Relaxed structures: I41/amd YSi2(103) on Pbcn FeAl3Si2(100)

3 cells of YSi2(103) on 2 of FeAl3Si2(100), with [33-1] along [011]; the film is strained by +1.4% and −0.2% in the plane and −0.4% along its normal. The learned potential PET-MAD placed the film on the substrate, for up to three pairs of terminations. DFT then relaxed up to 6 Å on each side of the interface, with the rest of the substrate held and the rest of the film rigid, and the same atoms of each slab alone.

The interface (48 Al, 16 Fe, 80 Si and 24 Y atoms), relaxed in r2SCAN+rVV10:
168
Lattice="6.0138 9.3819 0 -6.0138 9.3819 0 0 0 38.4" pbc="T T F"
Si -1.174 6.5 7.471
Si -4.845 11.194 7.473
Si 1.169 11.194 7.473
Si -1.174 15.882 7.471
Al -0.819 3.368 7.625
Al 0.816 8.049 7.615
Al -0.819 12.75 7.625
Al 0.816 17.431 7.615
Al 2.97 4.712 8.188
Al -2.978 9.402 8.197
Al 3.036 9.402 8.197
Al 2.97 14.094 8.188
Fe -3.134 7.052 8.557
Fe 2.879 7.052 8.557
Fe -2.885 11.745 8.557
Fe 3.129 11.745 8.557
Al -0.754 1.224 9.169
Al 0.748 5.914 9.17
Al -0.754 10.606 9.169
Al 0.748 15.296 9.17
Si 1.107 3.21 9.484
Si -1.113 7.902 9.481
Si 4.901 7.902 9.481
Si 1.107 12.592 9.484
Si -1.927 3.174 10.459
Si -4.09 7.865 10.465
Si 1.924 7.865 10.465
Si -1.927 12.556 10.459
Al -2.275 5.886 10.572
Al 3.739 5.886 10.572
Al -3.742 10.576 10.579
Al 2.272 10.576 10.579
Al -0.011 4.674 11.403
Al 0.003 9.365 11.403
Al -0.011 14.056 11.403
Al 0.003 18.747 11.403
Fe 0.109 2.319 11.457
Fe -0.111 7.011 11.455
Fe 0.109 11.701 11.457
Fe -0.111 16.393 11.455
Al -2.23 8.074 12.253
Al 3.783 8.074 12.253
Al -3.785 12.767 12.254
Al 2.229 12.767 12.254
Si 1.951 6.154 12.427
Si -1.954 10.844 12.431
Si 4.06 10.844 12.431
Si 1.951 15.535 12.427
Si -1.053 6.135 13.461
Si -4.968 10.82 13.468
Si 1.046 10.832 13.456
Si -1.043 15.521 13.46
Al -0.768 3.409 13.623
Al 0.767 8.107 13.613
Al -0.777 12.797 13.598
Al 0.776 17.48 13.61
Al 3.001 4.703 14.399
Fe 2.905 7.053 14.448
Al -3.012 9.369 14.441
Al 3.023 9.396 14.415
Fe -2.912 11.73 14.432
Al 2.986 14.077 14.427
Fe -3.107 7.021 14.497
Fe 3.098 11.738 14.47
Al -0.741 1.218 15.328
Al 0.752 5.882 15.296
Al -0.766 10.582 15.292
Al 0.75 15.313 15.34
Si 1.054 3.263 15.446
Si -1.046 7.885 15.438
Si 4.973 7.963 15.418
Si 1.022 12.619 15.419
Si -1.909 12.631 16.344
Si -1.885 3.261 16.422
Si 1.911 7.889 16.399
Si -4.072 7.912 16.501
Al 3.793 6.032 16.554
Al -3.818 10.699 16.578
Al 2.22 10.689 16.616
Al -2.253 5.933 16.686
Fe 0.157 2.34 17.443
Fe -0.074 6.984 17.396
Fe 0.071 11.737 17.396
Fe -0.159 16.445 17.394
Al 0.195 9.344 17.546
Al -0.1 4.686 17.641
Al -0.256 14.094 17.631
Al -5.826 9.365 17.676
Si -1.845 10.636 18.073
Al 2.062 13.007 18.09
Al -2.137 8.086 18.247
Al 3.803 8.288 18.212
Si 4.131 10.919 18.183
Al -3.562 12.931 18.208
Si 1.96 6.192 18.372
Si 1.703 15.538 18.408
Si -1.084 12.428 19.405
Si 0.423 7.768 19.47
Si 0.437 3.186 19.625
Si -0.572 16.071 19.638
Si 3.471 12.476 19.961
Si -3.067 7.117 20.397
Si 2.71 7.604 20.428
Y 1.158 10.374 20.455
Y -3.028 10.187 20.616
Y 5.088 10.155 20.701
Y -2.911 14.152 21.068
Y 1.225 14.223 21.222
Si 0.907 17.341 21.212
Y -0.968 5.022 21.349
Si -0.993 8.003 21.301
Si -0.893 12.028 21.755
Si 1.071 2.643 21.853
Si 3.098 11.861 22.126
Si 3.077 9.51 22.633
Si -4.909 9.79 22.735
Si -0.865 9.843 22.695
Si -0.901 13.778 23.332
Si 1.106 4.439 23.387
Y 1.097 7.54 23.489
Y -2.954 7.561 23.528
Si 3.101 13.785 23.484
Y -0.881 16.941 23.558
Si 3.127 5.352 24.146
Y -0.883 2.185 24.237
Y -2.905 11.62 24.191
Y 1.086 11.565 24.232
Si 1.073 14.688 24.22
Si -0.904 5.31 24.253
Si -4.919 9.366 24.99
Si -0.91 9.366 24.99
Si 3.1 9.366 24.99
Si -0.911 7.132 25.717
Si 3.098 7.132 25.717
Si 1.094 16.514 25.717
Y -2.918 4.91 26.435
Y 1.091 4.91 26.435
Y -0.914 14.292 26.435
Si 1.094 1.78 26.486
Si -0.911 11.162 26.486
Si 3.099 11.162 26.486
Si -0.912 2.712 27.208
Y -2.915 8.969 27.233
Y 1.094 8.969 27.233
Y 5.103 8.969 27.233
Si -2.916 12.094 27.208
Si 1.093 12.094 27.208
Si -0.91 6.74 27.983
Si 3.099 6.74 27.983
Si 1.094 16.122 27.983
Si -0.916 4.474 28.732
Si -2.921 13.856 28.732
Si 1.088 13.856 28.732
Y 1.086 2.279 29.55
Si -4.921 8.454 29.61
Si -0.912 8.454 29.61
Si 3.097 8.454 29.61
Y -0.918 11.661 29.55
Y 3.091 11.661 29.55
Y -2.918 6.186 30.141
Y 1.091 6.186 30.141
Y -0.914 15.568 30.141
Si -2.917 9.413 30.427
Si 1.092 9.413 30.427
Si 5.101 9.413 30.427
Si -0.916 4.132 30.991
Si -2.92 13.514 30.991
Si 1.089 13.514 30.991

The strained slab of I41/amd YSi2(103) alone (48 Si and 24 Y atoms), relaxed in r2SCAN+rVV10:
72
Lattice="6.0138 9.3819 0 -6.0138 9.3819 0 0 0 25.6" pbc="T T F"
Si 1.068 3.044 7.173
Si -0.937 12.426 7.173
Si 3.073 12.426 7.173
Si -2.941 7.141 7.771
Si 1.068 7.141 7.771
Si -0.937 16.523 7.771
Y -2.941 10.345 8.04
Y 1.068 10.345 8.04
Y 5.077 10.345 8.04
Si -4.946 8.11 8.495
Si -0.937 8.109 8.495
Si 3.073 8.109 8.495
Y -0.936 4.872 8.63
Y 3.073 4.872 8.63
Y 1.068 14.254 8.63
Si 1.069 2.676 9.414
Si -0.936 12.058 9.414
Si 3.073 12.058 9.414
Si -4.946 9.782 10.17
Si -0.937 9.782 10.17
Si 3.073 9.782 10.17
Si 1.068 4.44 10.926
Y -2.941 7.6 10.925
Y 1.069 7.601 10.925
Si -0.937 13.822 10.926
Si 3.072 13.822 10.926
Y -0.936 16.982 10.925
Si -0.937 5.4 11.646
Si 3.072 5.4 11.646
Si 1.068 14.782 11.646
Y -0.936 2.232 11.713
Y -2.94 11.614 11.713
Y 1.069 11.614 11.713
Si -4.944 9.428 12.454
Si -0.935 9.428 12.454
Si 3.075 9.428 12.454
Si -0.936 7.194 13.181
Si 3.073 7.194 13.181
Si 1.069 16.576 13.181
Si 1.069 1.842 13.95
Y -2.943 4.972 13.899
Y 1.066 4.972 13.899
Si -0.936 11.224 13.95
Si 3.074 11.224 13.95
Y -0.939 14.354 13.899
Si -0.937 2.774 14.672
Y -2.941 9.031 14.697
Y 1.069 9.031 14.697
Y 5.078 9.031 14.697
Si -2.941 12.156 14.672
Si 1.068 12.156 14.672
Si -0.935 6.801 15.447
Si 3.074 6.801 15.447
Si 1.069 16.183 15.447
Si -0.941 4.535 16.195
Si -2.946 13.917 16.195
Si 1.063 13.917 16.195
Y 1.061 2.341 17.014
Y -0.943 11.723 17.014
Y 3.066 11.723 17.014
Si -4.946 8.516 17.074
Si -0.937 8.516 17.074
Si 3.072 8.516 17.074
Y -2.943 6.248 17.604
Y 1.066 6.248 17.604
Y -0.939 15.63 17.604
Si -2.942 9.475 17.89
Si 1.067 9.475 17.89
Si 5.076 9.475 17.89
Si -0.941 4.194 18.454
Si -2.945 13.575 18.454
Si 1.064 13.575 18.454
